Relaxed structures from a DFT study of O2 adsorbed on aminated monoclinic HfO2(001), with 3.8 bridging NH2 and 3.8 bridging OH per nm²

They can include metastable forms and reference structures, such as a clean host or a free molecule. Learned potentials proposed many of the starting structures, and made any amorphous part.

A slab (H24Hf32N8O66, net moment 2 μB), relaxed in r2SCAN+rVV10 with the first 40 atoms held:
130
Lattice="10.179 0 0 0 10.3684 0 0 0 29" pbc="T T F"
H 4.284 1.05 5.001
H 9.373 1.047 5
H 4.287 6.232 5
H 9.374 6.232 5.001
H 3.098 2.048 5.49
H 8.188 2.046 5.488
H 3.101 7.231 5.486
H 8.187 7.23 5.488
N 3.767 1.36 5.815
N 8.857 1.359 5.814
N 3.769 6.543 5.813
N 8.856 6.543 5.814
O 4.429 3.962 6.258
O 9.518 3.962 6.258
O 4.428 9.146 6.258
O 9.518 9.146 6.258
H 0.518 0.019 6.366
H 5.608 0.019 6.365
H 0.519 5.203 6.365
H 5.607 5.203 6.369
O 1.145 0.739 6.639
O 6.234 0.739 6.64
O 1.146 5.925 6.638
O 6.234 5.923 6.642
Hf 2.993 4.974 7.156
Hf 8.082 4.974 7.157
Hf 2.992 10.159 7.157
Hf 8.082 10.158 7.157
Hf 5.071 2.413 7.383
Hf 10.161 2.412 7.382
Hf 5.071 7.597 7.383
Hf 10.16 7.596 7.383
O 1.775 3.385 7.637
O 6.864 3.384 7.637
O 1.775 8.568 7.637
O 6.864 8.569 7.637
O 3.574 1.24 8.471
O 8.664 1.239 8.471
O 3.574 6.424 8.47
O 8.663 6.423 8.471
O 4.038 3.898 8.775
O 9.128 3.897 8.774
O 4.038 9.082 8.775
O 9.128 9.081 8.775
O 0.783 1.689 9.327
O 5.872 1.69 9.328
O 0.783 6.873 9.327
O 5.871 6.875 9.329
Hf 2.463 2.776 9.658
Hf 7.554 2.776 9.657
Hf 2.464 7.96 9.656
Hf 7.553 7.96 9.657
Hf 4.697 0.223 10.11
Hf 9.787 0.223 10.11
Hf 4.697 5.408 10.11
Hf 9.788 5.406 10.111
O 1.32 4.298 10.372
O 6.41 4.301 10.367
O 1.319 9.482 10.37
O 6.409 9.483 10.37
O 3.127 1.334 11.047
O 8.217 1.333 11.046
O 3.127 6.517 11.047
O 8.218 6.517 11.046
O 3.625 3.84 11.334
O 8.715 3.839 11.331
O 3.624 9.024 11.331
O 8.713 9.024 11.331
O 0.341 0.871 12.013
O 5.428 0.869 12.015
O 0.341 6.055 12.015
O 5.429 6.053 12.015
Hf 7.145 4.948 12.268
Hf 2.058 4.951 12.272
Hf 2.057 10.134 12.269
Hf 7.145 10.133 12.268
Hf 4.287 2.403 12.722
Hf 9.379 2.403 12.721
Hf 4.287 7.586 12.722
Hf 9.375 7.586 12.721
O 0.895 3.468 13.037
O 5.986 3.46 13.027
O 0.889 8.655 13.036
O 5.981 8.652 13.036
O 2.708 1.279 13.613
O 7.802 1.277 13.61
O 2.71 6.464 13.614
O 7.796 6.461 13.61
O 3.191 3.944 13.91
O 8.278 3.939 13.9
O 3.186 9.125 13.9
O 8.275 9.123 13.902
O 4.964 1.814 14.752
O 10.053 1.816 14.754
O 4.959 7.005 14.755
O 10.046 7.003 14.753
Hf 1.679 2.76 14.989
Hf 6.771 2.753 14.982
Hf 1.674 7.943 14.985
Hf 6.767 7.941 14.987
Hf 3.75 0.213 15.226
Hf 8.842 0.211 15.227
Hf 3.75 5.404 15.24
Hf 8.84 5.396 15.226
O 5.618 4.446 15.67
O 0.522 4.451 15.692
O 0.524 9.637 15.697
O 5.613 9.635 15.695
H 1.144 5.175 15.981
H 6.24 5.164 15.962
H 1.146 10.355 15.99
H 6.235 10.353 15.987
O 2.318 1.227 16.141
O 7.406 1.221 16.138
O 2.29 6.404 16.134
O 7.401 6.405 16.137
N 2.983 3.825 16.568
N 8.07 3.821 16.557
N 2.982 9.004 16.555
N 8.071 9.003 16.558
H 3.644 3.128 16.891
H 8.733 3.127 16.883
H 3.655 8.317 16.873
H 8.736 8.31 16.881
H 2.456 4.127 17.38
H 7.545 4.126 17.369
H 2.463 9.303 17.372
H 7.552 9.311 17.373
O 4.751 6.295 17.916
O 5.549 5.705 18.6

A slab (H24Hf32N8O66, net moment 2 μB), relaxed in r2SCAN+rVV10 with the first 40 atoms held:
130
Lattice="10.179 0 0 0 10.3684 0 0 0 29" pbc="T T F"
H 4.284 1.05 5.001
H 9.373 1.047 5
H 4.287 6.232 5
H 9.374 6.232 5.001
H 3.098 2.048 5.49
H 8.188 2.046 5.488
H 3.101 7.231 5.486
H 8.187 7.23 5.488
N 3.767 1.36 5.815
N 8.857 1.359 5.814
N 3.769 6.543 5.813
N 8.856 6.543 5.814
O 4.429 3.962 6.258
O 9.518 3.962 6.258
O 4.428 9.146 6.258
O 9.518 9.146 6.258
H 0.518 0.019 6.366
H 5.608 0.019 6.365
H 0.519 5.203 6.365
H 5.607 5.203 6.369
O 1.145 0.739 6.639
O 6.234 0.739 6.64
O 1.146 5.925 6.638
O 6.234 5.923 6.642
Hf 2.993 4.974 7.156
Hf 8.082 4.974 7.157
Hf 2.992 10.159 7.157
Hf 8.082 10.158 7.157
Hf 5.071 2.413 7.383
Hf 10.161 2.412 7.382
Hf 5.071 7.597 7.383
Hf 10.16 7.596 7.383
O 1.775 3.385 7.637
O 6.864 3.384 7.637
O 1.775 8.568 7.637
O 6.864 8.569 7.637
O 3.574 1.24 8.471
O 8.664 1.239 8.471
O 3.574 6.424 8.47
O 8.663 6.423 8.471
O 4.038 3.898 8.775
O 9.128 3.897 8.774
O 4.038 9.082 8.775
O 9.128 9.081 8.775
O 0.783 1.689 9.327
O 5.872 1.69 9.329
O 0.782 6.873 9.327
O 5.871 6.875 9.329
Hf 2.464 2.776 9.657
Hf 7.554 2.776 9.657
Hf 2.464 7.96 9.657
Hf 7.553 7.96 9.657
Hf 4.697 0.223 10.11
Hf 9.787 0.223 10.11
Hf 4.697 5.408 10.111
Hf 9.788 5.406 10.111
O 1.32 4.298 10.372
O 6.41 4.301 10.367
O 1.319 9.482 10.37
O 6.409 9.483 10.37
O 3.127 1.333 11.047
O 8.217 1.333 11.046
O 3.127 6.517 11.047
O 8.218 6.517 11.047
O 3.624 3.84 11.333
O 8.715 3.839 11.331
O 3.624 9.023 11.332
O 8.713 9.024 11.332
O 0.341 0.871 12.013
O 5.428 0.868 12.015
O 0.341 6.054 12.015
O 5.429 6.053 12.016
Hf 7.146 4.948 12.269
Hf 2.058 4.95 12.272
Hf 2.056 10.133 12.269
Hf 7.145 10.133 12.269
Hf 4.287 2.403 12.722
Hf 9.378 2.402 12.721
Hf 4.287 7.587 12.723
Hf 9.376 7.585 12.722
O 0.893 3.469 13.036
O 5.986 3.46 13.026
O 0.89 8.653 13.035
O 5.982 8.651 13.036
O 2.707 1.279 13.611
O 7.801 1.276 13.61
O 2.711 6.463 13.615
O 7.797 6.461 13.611
O 3.19 3.943 13.906
O 8.278 3.939 13.9
O 3.187 9.125 13.9
O 8.276 9.123 13.903
O 4.963 1.816 14.751
O 10.051 1.818 14.755
O 4.961 7.004 14.76
O 10.049 7.002 14.753
Hf 1.678 2.76 14.988
Hf 6.771 2.752 14.981
Hf 1.676 7.944 14.986
Hf 6.769 7.942 14.988
Hf 3.749 0.215 15.225
Hf 8.841 0.212 15.228
Hf 3.75 5.402 15.238
Hf 8.841 5.396 15.226
O 5.618 4.444 15.668
O 0.524 4.452 15.695
O 0.523 9.638 15.695
O 5.61 9.634 15.694
H 1.145 5.172 15.989
H 6.237 5.16 15.972
H 1.145 10.357 15.987
H 6.231 10.351 15.99
O 2.314 1.227 16.139
O 7.404 1.221 16.138
O 2.304 6.41 16.14
O 7.406 6.407 16.139
N 2.981 3.822 16.562
N 8.071 3.82 16.556
N 2.979 9.009 16.553
N 8.07 9.006 16.561
H 3.645 3.127 16.884
H 8.734 3.126 16.88
H 3.655 8.325 16.866
H 8.733 8.312 16.885
H 2.463 4.128 17.377
H 7.548 4.123 17.37
H 2.463 9.305 17.373
H 7.548 9.314 17.374
O 4.865 6.144 18.029
O 5.313 7.239 18.269

A slab (H24Hf32N8O66), relaxed in r2SCAN+rVV10 with the first 40 atoms held:
130
Lattice="10.179 0 0 0 10.3684 0 0 0 29" pbc="T T F"
H 4.284 1.05 5.001
H 9.373 1.047 5
H 4.287 6.232 5
H 9.374 6.232 5.001
H 3.098 2.048 5.49
H 8.188 2.046 5.488
H 3.101 7.231 5.486
H 8.187 7.23 5.488
N 3.767 1.36 5.815
N 8.857 1.359 5.814
N 3.769 6.543 5.813
N 8.856 6.543 5.814
O 4.429 3.962 6.258
O 9.518 3.962 6.258
O 4.428 9.146 6.258
O 9.518 9.146 6.258
H 0.518 0.019 6.366
H 5.608 0.019 6.365
H 0.519 5.203 6.365
H 5.607 5.203 6.369
O 1.145 0.739 6.639
O 6.234 0.739 6.64
O 1.146 5.925 6.638
O 6.234 5.923 6.642
Hf 2.993 4.974 7.156
Hf 8.082 4.974 7.157
Hf 2.992 10.159 7.157
Hf 8.082 10.158 7.157
Hf 5.071 2.413 7.383
Hf 10.161 2.412 7.382
Hf 5.071 7.597 7.383
Hf 10.16 7.596 7.383
O 1.775 3.385 7.637
O 6.864 3.384 7.637
O 1.775 8.568 7.637
O 6.864 8.569 7.637
O 3.574 1.24 8.471
O 8.664 1.239 8.471
O 3.574 6.424 8.47
O 8.663 6.423 8.471
O 4.039 3.897 8.774
O 9.127 3.896 8.774
O 4.04 9.082 8.774
O 9.127 9.082 8.777
O 0.781 1.693 9.33
O 5.873 1.688 9.328
O 0.782 6.876 9.327
O 5.872 6.874 9.327
Hf 2.465 2.774 9.656
Hf 7.553 2.775 9.656
Hf 2.463 7.963 9.655
Hf 7.552 7.961 9.66
Hf 4.702 0.221 10.113
Hf 9.787 0.224 10.112
Hf 4.698 5.406 10.108
Hf 9.787 5.408 10.108
O 1.319 4.298 10.366
O 6.41 4.298 10.37
O 1.324 9.493 10.362
O 6.412 9.482 10.378
O 3.132 1.333 11.05
O 8.217 1.335 11.049
O 3.129 6.519 11.043
O 8.216 6.519 11.049
O 3.623 3.839 11.331
O 8.714 3.84 11.331
O 3.625 9.025 11.327
O 8.716 9.028 11.338
O 0.337 0.869 12.023
O 5.435 0.867 12.019
O 0.335 6.046 12.007
O 5.431 6.054 12.009
Hf 2.053 4.947 12.265
Hf 7.145 4.95 12.27
Hf 2.055 10.132 12.27
Hf 7.157 10.136 12.283
Hf 4.282 2.394 12.72
Hf 9.379 2.413 12.72
Hf 4.283 7.583 12.708
Hf 9.379 7.585 12.724
O 0.897 3.466 13.039
O 5.977 3.467 13.034
O 0.913 8.621 12.999
O 5.985 8.647 13.037
O 2.703 1.271 13.617
O 7.82 1.289 13.617
O 2.715 6.453 13.603
O 7.789 6.469 13.615
O 3.187 3.932 13.905
O 8.275 3.954 13.904
O 3.199 9.118 13.897
O 8.285 9.137 13.922
O 4.953 1.806 14.742
O 4.958 6.986 14.732
O 10.068 6.973 14.722
O 10.048 1.847 14.775
Hf 1.686 2.76 14.994
Hf 6.755 2.756 14.979
Hf 1.685 7.925 14.965
Hf 6.74 7.926 14.973
Hf 3.758 0.199 15.232
Hf 3.753 5.385 15.225
Hf 8.826 5.413 15.237
Hf 8.866 0.25 15.254
O 0.58 9.648 15.578
O 0.515 4.448 15.704
O 5.607 4.439 15.706
O 5.608 9.594 15.731
H 1.185 10.36 15.917
H 1.138 5.168 15.986
H 6.232 5.166 15.991
H 6.243 10.31 16.022
O 2.326 1.222 16.148
O 7.325 1.199 16.112
O 2.322 6.398 16.134
O 7.352 6.391 16.136
O 8.176 8.901 16.317
N 2.979 3.819 16.566
N 8.076 3.807 16.555
N 2.977 8.991 16.558
H 8.782 3.143 16.85
H 3.639 3.126 16.897
H 3.641 8.303 16.895
H 2.458 4.14 17.373
H 7.566 4.093 17.382
H 2.449 9.302 17.364
N 9.024 0.036 17.731
O 8.17 9.267 17.716
H 8.486 0.772 18.18
H 9.839 10.143 18.28

A slab (H24Hf32N8O66), relaxed in r2SCAN+rVV10 with the first 40 atoms held:
130
Lattice="10.179 0 0 0 10.3684 0 0 0 29" pbc="T T F"
H 4.284 1.05 5.001
H 9.373 1.047 5
H 4.287 6.232 5
H 9.374 6.232 5.001
H 3.098 2.048 5.49
H 8.188 2.046 5.488
H 3.101 7.231 5.486
H 8.187 7.23 5.488
N 3.767 1.36 5.815
N 8.857 1.359 5.814
N 3.769 6.543 5.813
N 8.856 6.543 5.814
O 4.429 3.962 6.258
O 9.518 3.962 6.258
O 4.428 9.146 6.258
O 9.518 9.146 6.258
H 0.518 0.019 6.366
H 5.608 0.019 6.365
H 0.519 5.203 6.365
H 5.607 5.203 6.369
O 1.145 0.739 6.639
O 6.234 0.739 6.64
O 1.146 5.925 6.638
O 6.234 5.923 6.642
Hf 2.993 4.974 7.156
Hf 8.082 4.974 7.157
Hf 2.992 10.159 7.157
Hf 8.082 10.158 7.157
Hf 5.071 2.413 7.383
Hf 10.161 2.412 7.382
Hf 5.071 7.597 7.383
Hf 10.16 7.596 7.383
O 1.775 3.385 7.637
O 6.864 3.384 7.637
O 1.775 8.568 7.637
O 6.864 8.569 7.637
O 3.574 1.24 8.471
O 8.664 1.239 8.471
O 3.574 6.424 8.47
O 8.663 6.423 8.471
O 4.038 3.897 8.776
O 9.127 3.896 8.776
O 4.036 9.082 8.777
O 9.128 9.081 8.773
O 0.786 1.685 9.322
O 5.872 1.688 9.327
O 0.785 6.869 9.322
O 5.873 6.872 9.328
Hf 2.463 2.775 9.657
Hf 7.552 2.776 9.658
Hf 2.462 7.96 9.657
Hf 7.554 7.96 9.657
Hf 4.695 0.224 10.111
Hf 9.787 0.223 10.11
Hf 4.699 5.408 10.111
Hf 9.787 5.409 10.109
O 1.316 4.293 10.374
O 6.408 4.296 10.375
O 1.313 9.475 10.379
O 6.404 9.48 10.371
O 3.128 1.335 11.047
O 8.217 1.335 11.048
O 3.129 6.517 11.047
O 8.217 6.516 11.046
O 3.626 3.841 11.336
O 8.714 3.843 11.338
O 3.619 9.026 11.338
O 8.714 9.026 11.325
O 0.347 0.884 12.004
O 5.43 0.874 12.014
O 0.351 6.069 12
O 5.43 6.054 12.016
Hf 2.055 4.95 12.27
Hf 7.147 4.95 12.276
Hf 2.056 10.138 12.273
Hf 7.143 10.131 12.266
Hf 4.294 2.405 12.725
Hf 9.376 2.403 12.722
Hf 4.281 7.583 12.724
Hf 9.38 7.587 12.72
O 0.887 3.475 13.044
O 5.99 3.465 13.044
O 5.967 8.658 13.039
O 0.875 8.686 13.066
O 2.721 1.278 13.613
O 7.801 1.279 13.616
O 2.697 6.464 13.614
O 7.802 6.468 13.608
O 3.187 3.938 13.905
O 8.283 3.946 13.921
O 3.181 9.121 13.916
O 8.262 9.13 13.878
O 10.063 1.786 14.736
O 4.956 6.996 14.742
O 10.06 6.984 14.722
O 4.976 1.81 14.764
Hf 1.679 2.756 14.984
Hf 6.778 2.755 15.002
Hf 1.664 7.944 15.007
Hf 6.766 7.933 14.983
Hf 3.767 0.206 15.231
Hf 8.841 0.201 15.216
Hf 3.745 5.398 15.228
Hf 8.834 5.413 15.246
O 0.514 4.438 15.701
O 5.601 4.441 15.69
O 5.63 9.619 15.715
O 0.509 9.657 15.766
H 1.159 0.02 15.974
H 1.133 5.153 16.003
H 6.221 5.17 15.974
O 2.314 1.211 16.132
O 2.311 6.41 16.141
O 7.348 6.396 16.115
H 6.246 10.279 16.115
O 7.456 1.226 16.156
O 8.039 8.982 16.461
N 2.974 3.817 16.558
N 8.06 3.837 16.579
N 2.991 9.008 16.57
H 3.647 3.131 16.88
H 8.721 3.148 16.917
H 3.657 8.31 16.881
O 8.992 8.068 17.338
H 2.455 4.12 17.374
H 7.531 4.154 17.384
H 2.494 9.317 17.397
H 0.006 9.477 17.922
N 9.538 8.784 18.298
H 8.841 9.177 18.926

A slab (H24Hf32N8O66, net moment 2 μB), relaxed in r2SCAN+rVV10 with the first 40 atoms held:
130
Lattice="10.179 0 0 0 10.3684 0 0 0 29" pbc="T T F"
H 4.28 1.05 5
H 9.37 1.05 5
H 4.29 6.23 5
H 9.37 6.23 5
H 3.1 2.05 5.49
H 8.19 2.05 5.49
H 3.1 7.23 5.49
H 8.19 7.23 5.49
N 3.77 1.36 5.82
N 8.86 1.36 5.81
N 3.77 6.54 5.81
N 8.86 6.54 5.81
O 4.43 3.96 6.26
O 9.52 3.96 6.26
O 4.43 9.15 6.26
O 9.52 9.15 6.26
H 0.52 0.02 6.37
H 5.61 0.02 6.36
H 0.52 5.2 6.36
H 5.61 5.2 6.37
O 1.14 0.74 6.64
O 6.23 0.74 6.64
O 1.15 5.92 6.64
O 6.23 5.92 6.64
Hf 2.99 4.97 7.16
Hf 8.08 4.97 7.16
Hf 2.99 10.16 7.16
Hf 8.08 10.16 7.16
Hf 5.07 2.41 7.38
Hf 10.16 2.41 7.38
Hf 5.07 7.6 7.38
Hf 10.16 7.6 7.38
O 1.78 3.38 7.64
O 6.86 3.38 7.64
O 1.78 8.57 7.64
O 6.86 8.57 7.64
O 3.57 1.24 8.47
O 8.66 1.24 8.47
O 3.57 6.42 8.47
O 8.66 6.42 8.47
O 4.038 3.895 8.778
O 9.126 3.895 8.775
O 4.038 9.081 8.776
O 9.126 9.08 8.774
O 0.78 1.687 9.327
O 5.87 1.686 9.329
O 0.78 6.874 9.326
O 5.869 6.873 9.328
Hf 2.462 2.774 9.659
Hf 7.551 2.774 9.658
Hf 2.463 7.958 9.658
Hf 7.551 7.957 9.658
Hf 4.696 0.221 10.111
Hf 9.786 0.222 10.111
Hf 4.696 5.406 10.11
Hf 9.787 5.406 10.11
O 1.318 4.298 10.372
O 6.408 4.299 10.368
O 1.317 9.48 10.371
O 6.407 9.48 10.371
O 3.126 1.331 11.048
O 8.216 1.331 11.047
O 3.126 6.515 11.048
O 8.216 6.515 11.046
O 3.622 3.838 11.335
O 8.714 3.838 11.332
O 3.622 9.021 11.332
O 8.712 9.022 11.332
O 0.34 0.87 12.013
O 5.427 0.866 12.016
O 0.34 6.053 12.015
O 5.428 6.052 12.015
Hf 2.057 4.949 12.273
Hf 7.144 4.946 12.268
Hf 2.055 10.132 12.27
Hf 7.144 10.131 12.269
Hf 4.286 2.401 12.723
Hf 9.378 2.401 12.721
Hf 4.286 7.584 12.723
Hf 9.374 7.584 12.721
O 0.893 3.466 13.037
O 5.985 3.458 13.028
O 0.888 8.653 13.037
O 5.979 8.65 13.037
O 2.707 1.277 13.613
O 7.8 1.275 13.611
O 2.709 6.462 13.615
O 7.795 6.459 13.611
O 3.189 3.942 13.91
O 8.277 3.937 13.901
O 3.185 9.123 13.901
O 8.274 9.121 13.902
O 4.963 1.812 14.753
O 10.052 1.814 14.754
O 4.958 7.002 14.756
O 10.045 7.001 14.753
Hf 1.678 2.758 14.989
Hf 6.77 2.751 14.982
Hf 1.673 7.941 14.986
Hf 6.766 7.939 14.988
Hf 3.749 0.211 15.227
Hf 8.841 0.21 15.227
Hf 3.748 5.402 15.24
Hf 8.839 5.393 15.226
O 0.521 4.449 15.694
O 5.617 4.444 15.67
O 0.523 9.635 15.698
O 5.611 9.632 15.696
H 1.142 5.172 15.982
H 6.238 5.162 15.963
H 1.145 10.353 15.991
H 6.233 10.351 15.989
O 2.316 1.225 16.142
O 7.405 1.219 16.139
O 2.29 6.402 16.135
O 7.401 6.403 16.137
N 2.982 3.823 16.568
N 8.068 3.818 16.558
N 2.98 9.002 16.556
N 8.07 9.001 16.559
H 3.643 3.126 16.891
H 8.731 3.126 16.884
H 3.652 8.315 16.875
H 8.735 8.308 16.882
H 2.456 4.124 17.38
H 7.544 4.124 17.37
H 2.461 9.302 17.373
H 7.551 9.309 17.373
O 4.76 6.3 17.91
O 5.519 5.683 18.614
